Relaxed crystal structures

Cs4ZnO3 (P21/c), relaxed in r2SCAN:
{"group": "P2_1/c", "cell": {"a": 7.153, "b": 18.658, "c": 7.049, "beta": 115.6}, "sites": [["Cs", "4e", 0.1531, 0.076, 0.1542], ["Cs", "4e", 0.2107, 0.6957, 0.1744], ["Cs", "4e", 0.2937, 0.5007, 0.2071], ["Cs", "4e", 0.3296, 0.1948, 0.7845], ["Zn", "4e", 0.2851, 0.6164, 0.787], ["O", "4e", 0.0373, 0.5932, 0.8097], ["O", "4e", 0.3078, 0.5992, 0.532], ["O", "4e", 0.4938, 0.1628, 0.4845]]}

AgZn2O(BO3) (P21/c), relaxed in r2SCAN:
{"group": "P2_1/c", "cell": {"a": 6.685, "b": 5.222, "c": 11.639, "beta": 97.45}, "sites": [["Ag", "4e", 0.1098, -0.0124, 0.2616], ["Zn", "4e", 0.2478, 0.6613, 0.0609], ["Zn", "4e", 0.5151, 0.128, 0.1611], ["B", "4e", 0.2016, 0.1615, 0.9612], ["O", "4e", 0.0311, 0.2673, 0.8999], ["O", "4e", 0.2609, 0.9159, 0.9367], ["O", "4e", 0.3114, 0.3039, 0.0469], ["O", "4e", 0.3909, 0.8113, 0.1997]]}

NaZn2O(BO3) (P21/c), relaxed in r2SCAN:
{"group": "P2_1/c", "cell": {"a": 6.346, "b": 5.237, "c": 11.373, "beta": 91.24}, "sites": [["Na", "4e", 0.0517, 0.7946, 0.313], ["Zn", "4e", 0.2378, 0.6805, 0.0754], ["Zn", "4e", 0.4869, 0.1367, 0.1653], ["B", "4e", 0.2022, 0.1782, 0.9591], ["O", "4e", 0.0677, 0.2894, 0.8798], ["O", "4e", 0.2646, 0.9247, 0.9454], ["O", "4e", 0.2755, 0.3104, 0.0585], ["O", "4e", 0.3704, 0.8184, 0.2126]]}
